Relaxed structures from a DFT study of Al at the Σ13 (431)[-111] symmetric tilt grain boundary in fcc Cu

They can include metastable forms and reference structures, such as a clean host or a free molecule. Learned potentials proposed many of the starting structures, and made any amorphous part.

A periodic cell (AlCu203), relaxed in r2SCAN with the first 30 atoms held:
204
Lattice="8.2576 5.2632 0 -2.0644 10.5264 0 0 0 24.3957" pbc="T T T"
Cu -0.011 1.46 0
Cu 4.099 2.841 0
Cu 1.796 4.2 0
Cu 4.048 5.269 0
Cu 2.053 6.723 0
Cu -0.03 8.105 0
Cu 6.164 8.105 0
Cu 3.86 9.463 0
Cu -0.081 10.531 0
Cu 6.112 10.532 0
Cu 4.118 11.986 0
Cu 5.925 14.727 0
Cu 0.014 5.767 1.167
Cu 6.208 5.767 1.167
Cu 2.079 11.029 1.167
Cu 2.089 2.034 1.319
Cu 4.154 7.297 1.319
Cu 6.218 12.56 1.319
Cu -0.046 3.351 1.593
Cu 2.018 8.614 1.593
Cu 4.084 13.877 1.593
Cu -0.046 3.351 22.803
Cu 2.018 8.614 22.803
Cu 4.084 13.877 22.803
Cu 2.089 2.034 23.076
Cu 4.154 7.297 23.076
Cu 6.218 12.56 23.076
Cu 0.014 5.767 23.229
Cu 6.208 5.767 23.229
Cu 2.079 11.029 23.229
Cu 4.131 4.705 2.212
Cu 0.002 9.969 2.213
Cu 6.195 9.968 2.213
Cu 0.05 0.905 2.391
Cu 2.114 6.167 2.392
Cu 4.179 11.429 2.391
Cu 0.012 7.603 2.751
Cu 6.206 7.603 2.752
Cu 2.076 12.866 2.75
Cu 2.031 3.761 3.07
Cu 4.096 9.023 3.07
Cu 6.16 14.288 3.069
Cu 0.018 5.153 3.514
Cu 6.21 5.153 3.513
Cu 2.082 10.415 3.513
Cu 2.084 1.341 3.801
Cu 4.148 6.604 3.802
Cu 6.212 11.867 3.801
Cu 0.001 2.735 4.136
Cu 2.065 7.997 4.135
Cu 4.129 13.261 4.133
Cu 4.117 4.139 4.562
Cu -0.012 9.403 4.563
Cu 6.181 9.402 4.565
Cu 0.013 0.311 4.861
Cu 2.078 5.573 4.863
Cu 4.141 10.836 4.862
Cu 0.012 6.99 5.21
Cu 6.205 6.99 5.21
Cu 2.076 12.253 5.209
Cu 2.056 3.14 5.566
Cu 4.12 8.402 5.567
Cu 6.185 13.667 5.564
Cu -0.001 4.548 5.935
Cu 6.192 4.547 5.932
Cu 2.063 9.81 5.932
Cu 4.132 5.983 6.26
Cu 0.005 11.25 6.259
Cu 6.196 11.248 6.258
Cu 0.01 2.131 6.624
Cu 2.074 7.392 6.624
Cu 4.138 12.655 6.621
Cu 4.118 3.541 6.98
Cu -0.009 8.807 6.98
Cu 6.184 8.804 6.984
Cu 2.053 4.957 7.331
Cu 4.119 10.222 7.33
Cu 6.184 15.489 7.327
Cu 0.014 6.393 7.631
Cu 6.208 6.392 7.631
Cu 2.08 11.654 7.631
Cu 6.193 13.063 8.047
Cu 2.063 2.534 8.055
Cu 4.131 7.795 8.053
Cu -0.017 3.929 8.393
Cu 2.049 9.192 8.388
Cu 4.11 14.455 8.385
Cu 4.115 5.376 8.68
Cu -0.014 10.644 8.68
Cu 6.183 10.642 8.677
Cu 0.034 1.511 9.123
Cu 2.101 6.768 9.117
Cu 4.164 12.035 9.121
Cu 4.111 2.929 9.436
Cu -0.011 8.194 9.433
Cu 6.182 8.191 9.444
Cu 2.014 4.363 9.803
Cu 4.08 9.62 9.796
Cu 6.142 14.894 9.791
Cu 0.005 5.831 9.99
Cu 6.195 5.824 9.985
Cu 2.062 11.086 9.987
Cu 2.104 1.914 10.6
Cu 4.175 7.177 10.592
Cu 6.238 12.454 10.579
Cu -0.03 3.241 10.874
Cu 2.028 8.492 10.865
Cu 4.096 13.782 10.864
Cu 4.106 4.764 11.031
Cu -0.037 10.023 11.027
Cu 6.176 10.036 11.03
Cu 0.25 1.067 12.168
Cu 2.067 3.805 12.197
Cu 0.081 5.261 12.206
Cu 6.246 5.278 12.206
Cu 2.332 6.331 12.166
Cu 0.019 7.69 12.185
Cu 6.213 7.698 12.187
Cu 4.114 9.056 12.196
Cu 2.092 10.508 12.204
Al 4.358 11.583 12.178
Cu 2.081 12.948 12.188
Cu 6.183 14.338 12.197
Cu 4.096 4.755 13.367
Cu -0.045 10.012 13.369
Cu 6.169 10.025 13.369
Cu -0.037 3.224 13.514
Cu 2.021 8.475 13.521
Cu 4.09 13.769 13.526
Cu 2.096 1.902 13.78
Cu 4.166 7.166 13.787
Cu 6.234 12.445 13.805
Cu -0.008 5.822 14.419
Cu 6.18 5.815 14.423
Cu 2.049 11.078 14.416
Cu 2.001 4.352 14.591
Cu 4.068 9.61 14.596
Cu 6.131 14.885 14.603
Cu 4.102 2.92 14.957
Cu -0.018 8.186 14.962
Cu 6.173 8.182 14.951
Cu 0.025 1.501 15.27
Cu 2.093 6.76 15.277
Cu 4.157 12.025 15.271
Cu 4.102 5.368 15.716
Cu -0.026 10.636 15.715
Cu 6.171 10.633 15.72
Cu -0.028 3.919 16.003
Cu 2.04 9.183 16.006
Cu 4.1 14.444 16.011
Cu 2.055 2.526 16.336
Cu 4.123 7.788 16.338
Cu 6.186 13.055 16.345
Cu 0.005 6.386 16.769
Cu 6.199 6.385 16.768
Cu 2.072 11.647 16.765
Cu 2.043 4.949 17.065
Cu 4.11 10.213 17.064
Cu 6.175 15.48 17.068
Cu 4.109 3.534 17.416
Cu -0.017 8.801 17.416
Cu 6.175 8.797 17.414
Cu 0.004 2.123 17.77
Cu 2.069 7.386 17.771
Cu 4.133 12.648 17.772
Cu 4.126 5.977 18.135
Cu -0.001 11.243 18.136
Cu 6.19 11.242 18.138
Cu -0.009 4.54 18.462
Cu 6.185 4.539 18.464
Cu 2.057 9.803 18.464
Cu 2.049 3.133 18.83
Cu 4.115 8.396 18.829
Cu 6.179 13.66 18.831
Cu 0.008 6.985 19.186
Cu 6.201 6.983 19.185
Cu 2.072 12.247 19.186
Cu 0.01 0.306 19.534
Cu 2.073 5.569 19.532
Cu 4.138 10.831 19.533
Cu 4.112 4.135 19.834
Cu -0.016 9.399 19.834
Cu 6.178 9.398 19.833
Cu -0.002 2.729 20.261
Cu 2.063 7.992 20.262
Cu 4.127 13.255 20.262
Cu 2.081 1.335 20.594
Cu 4.145 6.598 20.593
Cu 6.21 11.862 20.595
Cu 0.014 5.148 20.882
Cu 6.208 5.148 20.883
Cu 2.079 10.411 20.883
Cu 2.028 3.758 21.325
Cu 4.093 9.02 21.326
Cu 6.157 14.284 21.325
Cu 0.01 7.6 21.643
Cu 6.204 7.599 21.643
Cu 2.075 12.863 21.643
Cu 0.05 0.9 22.006
Cu 2.114 6.163 22.006
Cu 4.178 11.426 22.005
Cu 4.128 4.701 22.184
Cu -0.001 9.963 22.184
Cu 6.193 9.963 22.184

A periodic cell (AlCu203), relaxed in r2SCAN with the first 30 atoms held:
204
Lattice="8.2576 5.2632 0 -2.0644 10.5264 0 0 0 24.3957" pbc="T T T"
Cu -0.011 1.46 0
Cu 4.099 2.841 0
Cu 1.796 4.2 0
Cu 4.048 5.269 0
Cu 2.053 6.723 0
Cu -0.03 8.105 0
Cu 6.164 8.105 0
Cu 3.86 9.463 0
Cu -0.081 10.531 0
Cu 6.112 10.532 0
Cu 4.118 11.986 0
Cu 5.925 14.727 0
Cu 0.014 5.767 1.167
Cu 6.208 5.767 1.167
Cu 2.079 11.029 1.167
Cu 2.089 2.034 1.319
Cu 4.154 7.297 1.319
Cu 6.218 12.56 1.319
Cu -0.046 3.351 1.593
Cu 2.018 8.614 1.593
Cu 4.084 13.877 1.593
Cu -0.046 3.351 22.803
Cu 2.018 8.614 22.803
Cu 4.084 13.877 22.803
Cu 2.089 2.034 23.076
Cu 4.154 7.297 23.076
Cu 6.218 12.56 23.076
Cu 0.014 5.767 23.229
Cu 6.208 5.767 23.229
Cu 2.079 11.029 23.229
Cu 4.131 4.705 2.212
Cu 0.001 9.967 2.213
Cu 6.196 9.97 2.213
Cu 0.05 0.902 2.391
Cu 2.115 6.166 2.391
Cu 4.18 11.43 2.392
Cu 0.012 7.602 2.751
Cu 6.205 7.604 2.75
Cu 2.077 12.866 2.751
Cu 2.031 3.76 3.069
Cu 4.096 9.024 3.07
Cu 6.16 14.286 3.071
Cu 0.018 5.153 3.514
Cu 6.21 5.153 3.513
Cu 2.082 10.416 3.514
Cu 2.084 1.34 3.8
Cu 4.148 6.604 3.801
Cu 6.213 11.867 3.804
Cu 0.001 2.734 4.133
Cu 2.065 7.997 4.135
Cu 4.13 13.261 4.135
Cu 4.118 4.14 4.562
Cu -0.011 9.401 4.564
Cu 6.183 9.404 4.565
Cu 0.013 0.31 4.86
Cu 2.078 5.573 4.861
Cu 4.143 10.837 4.863
Cu 0.012 6.989 5.211
Cu 6.205 6.991 5.208
Cu 2.076 12.252 5.21
Cu 2.056 3.139 5.562
Cu 4.121 8.403 5.567
Cu 6.186 13.666 5.568
Cu 0 4.547 5.933
Cu 6.193 4.547 5.934
Cu 2.064 9.809 5.934
Cu 4.133 5.986 6.257
Cu 0.004 11.247 6.257
Cu 6.198 11.249 6.262
Cu 0.01 2.13 6.62
Cu 2.075 7.391 6.624
Cu 4.14 12.656 6.624
Cu 4.12 3.542 6.979
Cu -0.008 8.804 6.983
Cu 6.184 8.806 6.982
Cu 2.057 4.956 7.328
Cu 4.12 10.222 7.332
Cu 6.184 15.486 7.328
Cu 0.015 6.39 7.632
Cu 6.208 6.393 7.628
Cu 2.079 11.653 7.631
Cu 2.064 2.534 8.046
Cu 4.13 7.799 8.054
Cu 6.196 13.063 8.058
Cu -0.017 3.929 8.39
Cu 2.049 9.193 8.392
Cu 4.115 14.456 8.391
Cu 4.12 5.38 8.676
Cu -0.012 10.642 8.678
Cu 6.182 10.642 8.684
Cu 0.03 1.51 9.113
Cu 2.102 6.766 9.114
Cu 4.169 12.034 9.118
Cu 4.117 2.932 9.43
Cu -0.008 8.189 9.438
Cu 6.18 8.192 9.439
Cu 2.014 4.366 9.799
Cu 4.081 9.627 9.804
Cu 6.153 14.896 9.8
Cu 0.006 5.825 9.991
Cu 6.199 5.826 9.987
Cu 2.068 11.091 9.993
Cu 2.091 1.915 10.573
Cu 4.176 7.176 10.588
Cu 6.247 12.443 10.598
Cu -0.036 3.239 10.871
Cu 2.041 8.485 10.862
Cu 4.118 13.768 10.867
Cu 4.112 4.768 11.026
Cu -0.011 10.023 11.029
Cu 6.175 10.026 11.032
Cu 0.26 1.064 12.164
Cu 2.055 3.798 12.197
Cu 0.066 5.261 12.208
Cu 6.266 5.257 12.206
Cu 2.327 6.322 12.159
Cu 0.032 7.687 12.183
Cu 6.216 7.68 12.186
Cu 4.141 9.049 12.196
Cu 2.152 10.477 12.206
Cu 4.396 11.58 12.167
Al 2.082 12.921 12.192
Cu 6.208 14.334 12.197
Cu 4.099 4.758 13.371
Cu -0.021 10.01 13.367
Cu 6.164 10.016 13.367
Cu -0.045 3.22 13.517
Cu 2.032 8.464 13.522
Cu 4.112 13.752 13.522
Cu 2.078 1.902 13.806
Cu 4.165 7.164 13.79
Cu 6.24 12.432 13.78
Cu -0.011 5.815 14.42
Cu 6.182 5.817 14.42
Cu 2.051 11.084 14.413
Cu 1.998 4.354 14.595
Cu 4.064 9.615 14.588
Cu 6.14 14.886 14.593
Cu 4.106 2.923 14.963
Cu -0.017 8.179 14.956
Cu 6.168 8.182 14.955
Cu 0.019 1.5 15.281
Cu 2.091 6.756 15.279
Cu 4.158 12.024 15.275
Cu 4.105 5.371 15.719
Cu -0.026 10.633 15.716
Cu 6.166 10.632 15.713
Cu -0.03 3.917 16.006
Cu 2.037 9.183 16.002
Cu 4.104 14.446 16.004
Cu 2.054 2.525 16.344
Cu 4.12 7.79 16.337
Cu 6.187 13.053 16.333
Cu 0.004 6.382 16.768
Cu 6.198 6.385 16.77
Cu 2.069 11.646 16.767
Cu 2.045 4.947 17.067
Cu 4.107 10.212 17.062
Cu 6.173 15.476 17.067
Cu 4.111 3.535 17.417
Cu -0.018 8.798 17.414
Cu 6.173 8.798 17.415
Cu 0.002 2.122 17.775
Cu 2.068 7.385 17.77
Cu 4.133 12.649 17.77
Cu 4.126 5.979 18.137
Cu -0.004 11.241 18.138
Cu 6.189 11.242 18.133
Cu -0.009 4.539 18.464
Cu 6.185 4.539 18.463
Cu 2.056 9.802 18.462
Cu 2.05 3.132 18.832
Cu 4.114 8.396 18.828
Cu 6.179 13.659 18.827
Cu 0.006 6.983 19.185
Cu 6.2 6.984 19.187
Cu 2.072 12.246 19.185
Cu 0.008 0.304 19.534
Cu 2.073 5.568 19.533
Cu 4.137 10.831 19.532
Cu 4.113 4.135 19.834
Cu -0.017 9.397 19.833
Cu 6.177 9.399 19.832
Cu -0.003 2.728 20.263
Cu 2.062 7.991 20.261
Cu 4.127 13.255 20.261
Cu 2.081 1.335 20.595
Cu 4.145 6.598 20.594
Cu 6.209 11.861 20.593
Cu 0.014 5.148 20.883
Cu 6.207 5.148 20.883
Cu 2.079 10.411 20.882
Cu 2.028 3.758 21.326
Cu 4.093 9.02 21.324
Cu 6.157 14.283 21.324
Cu 0.01 7.599 21.643
Cu 6.204 7.599 21.643
Cu 2.075 12.862 21.643
Cu 0.049 0.899 22.006
Cu 2.114 6.164 22.005
Cu 4.178 11.426 22.005
Cu 4.128 4.7 22.185
Cu -0.001 9.963 22.184
Cu 6.192 9.963 22.184

A periodic cell (AlCu203), relaxed in r2SCAN with the first 30 atoms held:
204
Lattice="8.2576 5.2632 0 -2.0644 10.5264 0 0 0 24.3957" pbc="T T T"
Cu -0.011 1.46 0
Cu 4.099 2.841 0
Cu 1.796 4.2 0
Cu 4.048 5.269 0
Cu 2.053 6.723 0
Cu -0.03 8.105 0
Cu 6.164 8.105 0
Cu 3.86 9.463 0
Cu -0.081 10.531 0
Cu 6.112 10.532 0
Cu 4.118 11.986 0
Cu 5.925 14.727 0
Cu 0.014 5.767 1.167
Cu 6.208 5.767 1.167
Cu 2.079 11.029 1.167
Cu 2.089 2.034 1.319
Cu 4.154 7.297 1.319
Cu 6.218 12.56 1.319
Cu -0.046 3.351 1.593
Cu 2.018 8.614 1.593
Cu 4.084 13.877 1.593
Cu -0.046 3.351 22.803
Cu 2.018 8.614 22.803
Cu 4.084 13.877 22.803
Cu 2.089 2.034 23.076
Cu 4.154 7.297 23.076
Cu 6.218 12.56 23.076
Cu 0.014 5.767 23.229
Cu 6.208 5.767 23.229
Cu 2.079 11.029 23.229
Cu 4.128 4.699 2.211
Cu -0.001 9.962 2.211
Cu 6.192 9.962 2.211
Cu 0.049 0.898 2.39
Cu 2.114 6.161 2.391
Cu 4.178 11.424 2.391
Cu 0.01 7.597 2.752
Cu 6.204 7.598 2.752
Cu 2.075 12.861 2.751
Cu 2.029 3.754 3.071
Cu 4.094 9.017 3.074
Cu 6.157 14.28 3.071
Cu 0.014 5.144 3.513
Cu 6.207 5.145 3.512
Cu 2.079 10.408 3.513
Cu 2.081 1.332 3.802
Cu 4.145 6.596 3.802
Cu 6.21 11.858 3.802
Cu -0.002 2.724 4.134
Cu 2.062 7.987 4.136
Cu 4.127 13.251 4.134
Cu 4.113 4.129 4.564
Cu -0.016 9.391 4.562
Cu 6.178 9.393 4.564
Cu 0.008 0.299 4.86
Cu 2.073 5.561 4.863
Cu 4.138 10.827 4.864
Cu 0.008 6.976 5.209
Cu 6.201 6.979 5.209
Cu 2.073 12.243 5.207
Cu 2.052 3.126 5.568
Cu 4.116 8.391 5.57
Cu 6.181 13.653 5.566
Cu -0.006 4.531 5.933
Cu 6.186 4.533 5.931
Cu 2.058 9.795 5.932
Cu 4.127 5.971 6.258
Cu -0.001 11.233 6.26
Cu 6.192 11.234 6.261
Cu 0.006 2.113 6.622
Cu 2.071 7.374 6.625
Cu 4.136 12.643 6.624
Cu 4.111 3.527 6.984
Cu -0.015 8.787 6.979
Cu 6.177 8.79 6.984
Cu 2.047 4.941 7.333
Cu 4.113 10.206 7.333
Cu 6.176 15.47 7.327
Cu 0.011 6.372 7.626
Cu 6.199 6.377 7.625
Cu 2.077 11.641 7.62
Cu 2.059 2.513 8.061
Cu 4.125 7.777 8.059
Cu 6.19 13.041 8.055
Cu -0.03 3.906 8.391
Cu 2.041 9.165 8.383
Cu 4.104 14.437 8.385
Cu 4.101 5.362 8.679
Cu -0.027 10.617 8.682
Cu 6.171 10.625 8.683
Cu 0.017 1.49 9.123
Cu 2.095 6.754 9.134
Cu 4.163 12.02 9.129
Cu 4.115 2.913 9.448
Cu -0.015 8.163 9.433
Cu 6.171 8.174 9.449
Cu 1.998 4.342 9.802
Cu 4.072 9.604 9.794
Cu 6.126 14.864 9.793
Cu -0.011 5.803 9.975
Cu 6.17 5.805 9.97
Cu 2.059 11.059 9.96
Cu 4.164 7.174 10.62
Cu 6.241 12.432 10.617
Al 2.105 1.876 10.699
Cu -0.049 3.215 10.901
Cu 2.027 8.498 10.88
Cu 4.098 13.755 10.876
Cu 4.085 4.762 11.032
Cu -0.049 9.974 11.033
Cu 6.154 10.018 11.032
Cu 2.052 3.85 12.22
Cu 0.042 5.28 12.193
Cu 6.231 5.264 12.187
Cu 2.309 6.352 12.221
Cu 0.018 7.698 12.225
Cu 6.196 7.696 12.223
Cu 4.111 9.091 12.198
Cu 2.106 10.559 12.187
Cu 4.383 11.607 12.225
Cu 2.104 12.989 12.239
Cu 6.176 14.33 12.202
Cu 0.214 1.057 12.325
Cu 4.099 4.79 13.376
Cu -0.028 10.038 13.371
Cu 6.16 10.038 13.367
Cu -0.039 3.267 13.54
Cu 2.03 8.527 13.522
Cu 4.105 13.782 13.536
Cu 2.112 1.934 13.793
Cu 4.164 7.2 13.798
Cu 6.235 12.449 13.803
Cu 0 5.833 14.412
Cu 6.197 5.845 14.401
Cu 2.067 11.098 14.413
Cu 2.015 4.377 14.613
Cu 4.075 9.638 14.598
Cu 6.143 14.906 14.594
Cu 4.116 2.942 14.956
Cu -0.014 8.2 14.957
Cu 6.176 8.205 14.962
Cu 0.037 1.52 15.268
Cu 2.098 6.785 15.268
Cu 4.162 12.046 15.275
Cu 4.116 5.395 15.72
Cu -0.015 10.653 15.716
Cu 6.175 10.651 15.717
Cu -0.021 3.938 16.014
Cu 6.174 3.943 16.006
Cu 2.043 9.202 16.007
Cu 2.062 2.543 16.342
Cu 4.125 7.809 16.343
Cu 6.191 13.073 16.338
Cu 0.012 6.4 16.765
Cu 6.207 6.401 16.762
Cu 2.076 11.665 16.766
Cu 2.053 4.97 17.07
Cu 4.114 10.232 17.067
Cu 6.181 15.494 17.065
Cu 4.117 3.551 17.413
Cu -0.013 8.813 17.415
Cu 6.179 8.813 17.418
Cu 0.009 2.136 17.771
Cu 2.073 7.4 17.77
Cu 4.137 12.665 17.77
Cu 4.133 5.994 18.138
Cu 0.002 11.255 18.137
Cu 6.195 11.257 18.136
Cu -0.003 4.554 18.465
Cu 6.191 4.554 18.462
Cu 2.061 9.817 18.463
Cu 2.055 3.146 18.83
Cu 4.118 8.41 18.831
Cu 6.183 13.673 18.83
Cu 0.012 6.996 19.184
Cu 6.205 6.995 19.185
Cu 2.076 12.259 19.185
Cu 0.013 0.315 19.534
Cu 2.078 5.579 19.535
Cu 4.142 10.843 19.534
Cu 4.117 4.145 19.832
Cu -0.012 9.408 19.833
Cu 6.181 9.409 19.833
Cu 0.001 2.738 20.262
Cu 2.065 8.001 20.261
Cu 4.13 13.265 20.261
Cu 2.084 1.344 20.593
Cu 4.149 6.608 20.594
Cu 6.213 11.871 20.593
Cu 0.018 5.157 20.882
Cu 6.211 5.156 20.882
Cu 2.082 10.42 20.882
Cu 2.03 3.764 21.328
Cu 4.094 9.027 21.328
Cu 6.16 14.29 21.328
Cu 0.012 7.605 21.645
Cu 6.205 7.606 21.644
Cu 2.076 12.868 21.645
Cu 0.051 0.905 22.004
Cu 2.115 6.169 22.005
Cu 4.179 11.432 22.005
Cu 4.132 4.707 22.182
Cu 0.003 9.97 22.182
Cu 6.196 9.97 22.183

A periodic cell (AlCu203), relaxed in r2SCAN with the first 30 atoms held:
204
Lattice="8.2576 5.2632 0 -2.0644 10.5264 0 0 0 24.3957" pbc="T T T"
Cu -0.011 1.46 0
Cu 4.099 2.841 0
Cu 1.796 4.2 0
Cu 4.048 5.269 0
Cu 2.053 6.723 0
Cu -0.03 8.105 0
Cu 6.164 8.105 0
Cu 3.86 9.463 0
Cu -0.081 10.531 0
Cu 6.112 10.532 0
Cu 4.118 11.986 0
Cu 5.925 14.727 0
Cu 0.014 5.767 1.167
Cu 6.208 5.767 1.167
Cu 2.079 11.029 1.167
Cu 2.089 2.034 1.319
Cu 4.154 7.297 1.319
Cu 6.218 12.56 1.319
Cu -0.046 3.351 1.593
Cu 2.018 8.614 1.593
Cu 4.084 13.877 1.593
Cu -0.046 3.351 22.803
Cu 2.018 8.614 22.803
Cu 4.084 13.877 22.803
Cu 2.089 2.034 23.076
Cu 4.154 7.297 23.076
Cu 6.218 12.56 23.076
Cu 0.014 5.767 23.229
Cu 6.208 5.767 23.229
Cu 2.079 11.029 23.229
Cu 4.128 4.701 2.21
Cu -0.002 9.963 2.212
Cu 6.194 9.966 2.213
Cu 0.049 0.9 2.39
Cu 2.114 6.163 2.391
Cu 4.178 11.426 2.391
Cu 2.075 12.863 2.749
Cu 0.011 7.599 2.753
Cu 6.204 7.6 2.751
Cu 2.029 3.757 3.07
Cu 4.093 9.018 3.071
Cu 6.158 14.282 3.072
Cu 0.016 5.149 3.514
Cu 6.208 5.148 3.512
Cu 2.078 10.409 3.512
Cu 2.08 1.335 3.799
Cu 4.146 6.598 3.801
Cu 6.21 11.863 3.804
Cu -0.002 2.729 4.134
Cu 2.063 7.989 4.136
Cu 4.127 13.254 4.131
Cu 4.114 4.132 4.56
Cu -0.015 9.395 4.565
Cu 6.179 9.396 4.565
Cu 0.01 0.303 4.862
Cu 2.075 5.566 4.864
Cu 4.138 10.827 4.86
Cu 0.009 6.983 5.213
Cu 6.201 6.982 5.208
Cu 2.071 12.244 5.205
Cu 2.051 3.132 5.565
Cu 4.117 8.391 5.567
Cu 6.182 13.659 5.571
Cu -0.006 4.54 5.933
Cu 6.188 4.538 5.93
Cu 2.058 9.798 5.931
Cu 4.13 5.974 6.259
Cu -0.002 11.239 6.257
Cu 6.193 11.239 6.263
Cu 0.005 2.121 6.619
Cu 2.072 7.381 6.628
Cu 4.135 12.645 6.613
Cu 4.112 3.531 6.976
Cu -0.013 8.796 6.987
Cu 6.179 8.793 6.983
Cu 2.048 4.947 7.332
Cu 4.113 10.206 7.325
Cu 6.178 15.477 7.332
Cu 0.011 6.383 7.632
Cu 6.205 6.381 7.628
Cu 2.072 11.642 7.62
Cu 2.054 2.522 8.05
Cu 4.126 7.782 8.057
Cu 6.195 13.049 8.059
Cu -0.025 3.915 8.388
Cu 2.043 9.178 8.39
Cu 4.106 14.441 8.382
Cu 4.104 5.369 8.679
Cu -0.019 10.634 8.681
Cu 6.173 10.628 8.682
Cu 0.028 1.5 9.122
Cu 2.095 6.759 9.13
Cu 4.159 12.015 9.102
Cu 4.1 2.915 9.431
Cu 6.176 8.182 9.444
Cu -0.014 8.18 9.451
Cu 2.002 4.348 9.799
Cu 4.073 9.609 9.794
Cu 6.147 14.884 9.804
Cu -0.009 5.811 9.98
Cu 6.186 5.816 9.98
Cu 2.056 11.077 9.976
Cu 2.098 1.91 10.603
Cu 4.171 7.169 10.609
Cu 6.236 12.424 10.627
Cu -0.038 3.232 10.876
Cu 2.038 8.489 10.875
Al 4.082 13.73 10.904
Cu 4.087 4.755 11.034
Cu -0.017 10.023 11.033
Cu 6.158 10.02 11.034
Cu 0.269 1.079 12.214
Cu 2.05 3.804 12.201
Cu 0.059 5.268 12.197
Cu 6.26 5.288 12.207
Cu 2.321 6.327 12.202
Cu 0.029 7.695 12.2
Cu 6.217 7.704 12.197
Cu 4.13 9.066 12.195
Cu 2.134 10.514 12.192
Cu 2.059 12.94 12.249
Cu 6.207 14.348 12.211
Cu 4.381 11.575 12.317
Cu 4.1 4.768 13.37
Cu -0.013 10.034 13.371
Cu 6.179 10.028 13.372
Cu -0.034 3.24 13.526
Cu 2.038 8.493 13.521
Cu 4.1 13.782 13.545
Cu 2.095 1.921 13.815
Cu 4.176 7.177 13.79
Cu 6.252 12.451 13.806
Cu 0.004 5.828 14.414
Cu 6.192 5.826 14.427
Cu 2.069 11.103 14.403
Cu 2.011 4.364 14.597
Cu 4.077 9.632 14.586
Cu 6.148 14.9 14.604
Cu 4.112 2.935 14.967
Cu -0.007 8.197 14.957
Cu 6.178 8.192 14.958
Cu 0.03 1.513 15.282
Cu 2.101 6.773 15.273
Cu 4.165 12.037 15.272
Cu 4.111 5.38 15.719
Cu -0.013 10.648 15.719
Cu 6.177 10.644 15.717
Cu -0.022 3.932 16.008
Cu 2.048 9.199 16.001
Cu 4.111 14.457 16.016
Cu 2.06 2.539 16.348
Cu 4.128 7.801 16.335
Cu 6.194 13.065 16.341
Cu 0.012 6.395 16.765
Cu 6.205 6.395 16.774
Cu 2.077 11.656 16.765
Cu 2.051 4.961 17.067
Cu 4.116 10.223 17.064
Cu 6.183 15.489 17.071
Cu 4.116 3.544 17.42
Cu -0.011 8.809 17.414
Cu 6.18 8.807 17.416
Cu 0.008 2.132 17.776
Cu 2.074 7.397 17.767
Cu 4.138 12.656 17.772
Cu 4.131 5.988 18.137
Cu 0.004 11.252 18.139
Cu 6.196 11.25 18.136
Cu -0.003 4.549 18.463
Cu 6.191 4.548 18.467
Cu 2.062 9.811 18.462
Cu 2.054 3.142 18.834
Cu 4.119 8.404 18.829
Cu 6.184 13.668 18.83
Cu 0.012 6.992 19.184
Cu 6.205 6.991 19.189
Cu 2.077 12.254 19.186
Cu 0.014 0.312 19.537
Cu 2.077 5.576 19.533
Cu 4.142 10.837 19.533
Cu 4.117 4.142 19.835
Cu -0.011 9.404 19.832
Cu 6.181 9.404 19.833
Cu 0.001 2.735 20.263
Cu 2.066 7.998 20.261
Cu 4.13 13.26 20.262
Cu 2.085 1.342 20.595
Cu 4.148 6.604 20.594
Cu 6.213 11.867 20.593
Cu 0.018 5.154 20.882
Cu 6.211 5.153 20.884
Cu 2.082 10.416 20.882
Cu 2.03 3.763 21.328
Cu 4.095 9.024 21.327
Cu 6.16 14.287 21.327
Cu 0.012 7.603 21.644
Cu 6.205 7.603 21.645
Cu 2.076 12.866 21.645
Cu 0.051 0.903 22.006
Cu 2.115 6.167 22.005
Cu 4.179 11.429 22.005
Cu 4.131 4.705 22.184
Cu 0.002 9.968 22.183
Cu 6.195 9.968 22.183
